Relaxed structures from a DFT study of CHCHCCHCHO adsorbed on Cu(111)

They can include metastable forms and reference structures, such as a clean host or a free molecule. Learned potentials proposed many of the starting structures, and made any amorphous part.

A slab (C5Cu64H4O), relaxed in rev-vdW-DF2 with the first 32 atoms held:
74
Lattice="10.2041 0 0 -5.102 8.837 0 0 0 22.5" pbc="T T F"
Cu 1.276 0.736 6
Cu 3.826 0.736 6
Cu 6.378 0.736 6
Cu 8.929 0.736 6
Cu 0 2.946 6
Cu 2.551 2.946 6
Cu 5.102 2.946 6
Cu 7.653 2.946 6
Cu -1.276 5.155 6
Cu 1.275 5.155 6
Cu 3.826 5.155 6
Cu 6.378 5.155 6
Cu -2.551 7.364 6
Cu 0 7.364 6
Cu 2.551 7.364 6
Cu 5.102 7.364 6
Cu 0 0 8.083
Cu 2.551 0 8.083
Cu 5.102 0 8.083
Cu 7.653 0 8.083
Cu -1.276 2.209 8.083
Cu 1.275 2.209 8.083
Cu 3.826 2.209 8.083
Cu 6.378 2.209 8.083
Cu -2.551 4.418 8.083
Cu 0 4.418 8.083
Cu 2.551 4.418 8.083
Cu 5.102 4.418 8.083
Cu -3.827 6.628 8.083
Cu -1.276 6.628 8.083
Cu 1.276 6.628 8.083
Cu 3.826 6.628 8.083
Cu -0.035 1.489 10.136
Cu 7.617 1.484 10.129
Cu -1.307 3.707 10.123
Cu -2.59 5.907 10.139
Cu -0.019 5.917 10.127
Cu -3.854 8.115 10.136
Cu -1.32 8.113 10.147
Cu 1.247 8.119 10.138
Cu 2.529 1.506 10.158
Cu 5.079 1.522 10.165
Cu 1.263 3.7 10.161
Cu 3.798 3.691 10.213
Cu 6.334 3.716 10.182
Cu 2.553 5.893 10.177
Cu 5.068 5.902 10.192
Cu 3.817 8.102 10.166
Cu 3.806 0.738 12.156
Cu 6.347 0.746 12.205
Cu 1.211 0.777 12.155
Cu 8.875 0.765 12.201
Cu 7.66 2.939 12.169
Cu -0.077 2.972 12.181
Cu -1.268 5.177 12.171
Cu 1.213 5.206 12.199
Cu 6.449 5.164 12.246
Cu -2.585 7.398 12.226
Cu -0.042 7.393 12.202
Cu 2.5 7.394 12.207
Cu 5.121 2.937 12.325
Cu 2.434 2.967 12.254
Cu 3.73 5.156 12.312
Cu 5.048 7.454 12.271
C 6.129 6.718 13.739
C 4.813 4.554 13.85
O 2.517 2.51 14.184
C 5.813 5.478 14.32
H -3.358 7.3 14.348
C 4.782 3.296 14.536
C 3.664 2.446 14.733
H 5.619 3.064 15.21
H 6.362 5.185 15.231
H 3.797 1.657 15.5

A slab (C5Cu64H4O), relaxed in rev-vdW-DF2 with the first 32 atoms held:
74
Lattice="10.2041 0 0 -5.102 8.837 0 0 0 22.5" pbc="T T F"
Cu 1.276 0.736 6
Cu 3.826 0.736 6
Cu 6.378 0.736 6
Cu 8.929 0.736 6
Cu 0 2.946 6
Cu 2.551 2.946 6
Cu 5.102 2.946 6
Cu 7.653 2.946 6
Cu -1.276 5.155 6
Cu 1.275 5.155 6
Cu 3.826 5.155 6
Cu 6.378 5.155 6
Cu -2.551 7.364 6
Cu 0 7.364 6
Cu 2.551 7.364 6
Cu 5.102 7.364 6
Cu 0 0 8.083
Cu 2.551 0 8.083
Cu 5.102 0 8.083
Cu 7.653 0 8.083
Cu -1.276 2.209 8.083
Cu 1.275 2.209 8.083
Cu 3.826 2.209 8.083
Cu 6.378 2.209 8.083
Cu -2.551 4.418 8.083
Cu 0 4.418 8.083
Cu 2.551 4.418 8.083
Cu 5.102 4.418 8.083
Cu -3.827 6.628 8.083
Cu -1.276 6.628 8.083
Cu 1.276 6.628 8.083
Cu 3.826 6.628 8.083
Cu 5.071 1.48 10.137
Cu 3.796 3.696 10.129
Cu 2.514 5.902 10.139
Cu 5.061 5.901 10.145
Cu -3.853 8.117 10.132
Cu -1.313 8.113 10.132
Cu 1.255 8.107 10.126
Cu 3.813 8.122 10.125
Cu -0.027 1.519 10.178
Cu 2.518 1.512 10.171
Cu 7.634 1.497 10.161
Cu -1.307 3.704 10.21
Cu 1.243 3.695 10.187
Cu 6.368 3.692 10.155
Cu -2.549 5.897 10.17
Cu -0.023 5.889 10.186
Cu 5.066 2.929 12.15
Cu 1.235 0.737 12.202
Cu 3.782 0.74 12.203
Cu 6.324 0.715 12.182
Cu 8.905 0.715 12.196
Cu 7.581 2.888 12.241
Cu 3.796 5.178 12.217
Cu 6.327 5.198 12.158
Cu 1.275 5.288 12.241
Cu -2.601 7.401 12.208
Cu -0.045 7.44 12.174
Cu 2.537 7.425 12.17
Cu 5.067 7.379 12.203
Cu -0.082 2.915 12.309
Cu 2.561 2.915 12.279
Cu -1.317 5.244 12.336
C 2.466 4.236 13.73
C -0.068 4.155 13.84
O 7.235 3.147 14.177
C 1.23 4.586 14.302
H 3.321 4.591 14.336
C -1.178 4.735 14.539
C 7.739 4.172 14.736
H 1.243 5.228 15.199
H -0.968 5.57 15.223
H 7.116 4.668 15.508

A slab (C5Cu64H4O), relaxed in rev-vdW-DF2 with the first 32 atoms held:
74
Lattice="10.2041 0 0 -5.102 8.837 0 0 0 22.5" pbc="T T F"
Cu 1.276 0.736 6
Cu 3.826 0.736 6
Cu 6.378 0.736 6
Cu 8.929 0.736 6
Cu 0 2.946 6
Cu 2.551 2.946 6
Cu 5.102 2.946 6
Cu 7.653 2.946 6
Cu -1.276 5.155 6
Cu 1.275 5.155 6
Cu 3.826 5.155 6
Cu 6.378 5.155 6
Cu -2.551 7.364 6
Cu 0 7.364 6
Cu 2.551 7.364 6
Cu 5.102 7.364 6
Cu 0 0 8.083
Cu 2.551 0 8.083
Cu 5.102 0 8.083
Cu 7.653 0 8.083
Cu -1.276 2.209 8.083
Cu 1.275 2.209 8.083
Cu 3.826 2.209 8.083
Cu 6.378 2.209 8.083
Cu -2.551 4.418 8.083
Cu 0 4.418 8.083
Cu 2.551 4.418 8.083
Cu 5.102 4.418 8.083
Cu -3.827 6.628 8.083
Cu -1.276 6.628 8.083
Cu 1.276 6.628 8.083
Cu 3.826 6.628 8.083
Cu -0.029 1.489 10.133
Cu 2.538 1.482 10.146
Cu 5.082 1.479 10.132
Cu -1.292 3.69 10.127
Cu 6.361 3.698 10.139
Cu -2.572 5.913 10.127
Cu -3.864 8.123 10.127
Cu -1.291 8.111 10.14
Cu 7.608 1.478 10.169
Cu 1.242 3.729 10.168
Cu 3.798 3.714 10.152
Cu -0.014 5.918 10.187
Cu 2.526 5.898 10.205
Cu 5.061 5.909 10.162
Cu 1.258 8.104 10.188
Cu 3.771 8.106 10.179
Cu 5.102 2.98 12.143
Cu 1.24 0.769 12.203
Cu 3.784 0.767 12.227
Cu 8.907 0.768 12.202
Cu 2.502 2.946 12.158
Cu -0.044 2.955 12.204
Cu 7.64 2.974 12.198
Cu -1.354 5.146 12.175
Cu 6.387 5.183 12.185
Cu -2.636 7.384 12.174
Cu -0.159 7.37 12.245
Cu 5.092 7.418 12.198
Cu 6.365 0.818 12.269
Cu 1.182 5.151 12.324
Cu 3.884 5.176 12.252
Cu 2.589 7.362 12.316
C 5.304 0.065 13.736
C 1.508 6.727 13.842
O 3.796 4.668 14.172
C 0.508 7.656 14.311
H 4.59 0.642 14.353
C 1.543 5.478 14.544
C 2.664 4.633 14.75
H 0.71 5.253 15.225
H -0.043 7.363 15.221
H 2.546 3.874 15.549

A slab (C5Cu64H4O), relaxed in rev-vdW-DF2 with the first 32 atoms held:
74
Lattice="10.2041 0 0 -5.102 8.837 0 0 0 22.5" pbc="T T F"
Cu 1.276 0.736 6
Cu 3.826 0.736 6
Cu 6.378 0.736 6
Cu 8.929 0.736 6
Cu 0 2.946 6
Cu 2.551 2.946 6
Cu 5.102 2.946 6
Cu 7.653 2.946 6
Cu -1.276 5.155 6
Cu 1.275 5.155 6
Cu 3.826 5.155 6
Cu 6.378 5.155 6
Cu -2.551 7.364 6
Cu 0 7.364 6
Cu 2.551 7.364 6
Cu 5.102 7.364 6
Cu 0 0 8.083
Cu 2.551 0 8.083
Cu 5.102 0 8.083
Cu 7.653 0 8.083
Cu -1.276 2.209 8.083
Cu 1.275 2.209 8.083
Cu 3.826 2.209 8.083
Cu 6.378 2.209 8.083
Cu -2.551 4.418 8.083
Cu 0 4.418 8.083
Cu 2.551 4.418 8.083
Cu 5.102 4.418 8.083
Cu -3.827 6.628 8.083
Cu -1.276 6.628 8.083
Cu 1.276 6.628 8.083
Cu 3.826 6.628 8.083
Cu -1.306 3.702 10.129
Cu 1.247 3.692 10.129
Cu 3.802 3.687 10.135
Cu 6.356 3.705 10.128
Cu 2.524 5.892 10.132
Cu 1.253 8.118 10.116
Cu 3.81 8.129 10.147
Cu -0.012 1.473 10.16
Cu 2.538 1.465 10.197
Cu 5.05 1.481 10.164
Cu 7.616 1.483 10.173
Cu -2.575 5.942 10.187
Cu -0.03 5.924 10.171
Cu 5.077 5.91 10.156
Cu -3.838 8.109 10.162
Cu -1.295 8.116 10.197
Cu 2.535 7.332 12.133
Cu 1.29 0.787 12.236
Cu 6.307 0.771 12.213
Cu 8.817 0.814 12.214
Cu -0.039 2.996 12.172
Cu 2.51 3 12.194
Cu 5.077 3.005 12.189
Cu 7.608 2.995 12.201
Cu 1.252 5.149 12.203
Cu 3.791 5.144 12.206
Cu -1.31 5.168 12.206
Cu 6.357 5.165 12.21
Cu 5.05 7.295 12.183
Cu 0.054 7.33 12.255
Cu -2.566 7.384 12.332
Cu 3.789 0.844 12.405
O 4.999 8.788 13.634
C 0.148 8.651 13.736
C -2.334 8.367 14.059
H 6.134 0.143 14.316
C -1.026 8.714 14.504
C -4.696 8.626 14.843
C -3.351 8.46 15.059
H 4.158 0.29 15.525
H 4.795 8.665 15.677
H -3.037 8.422 16.109
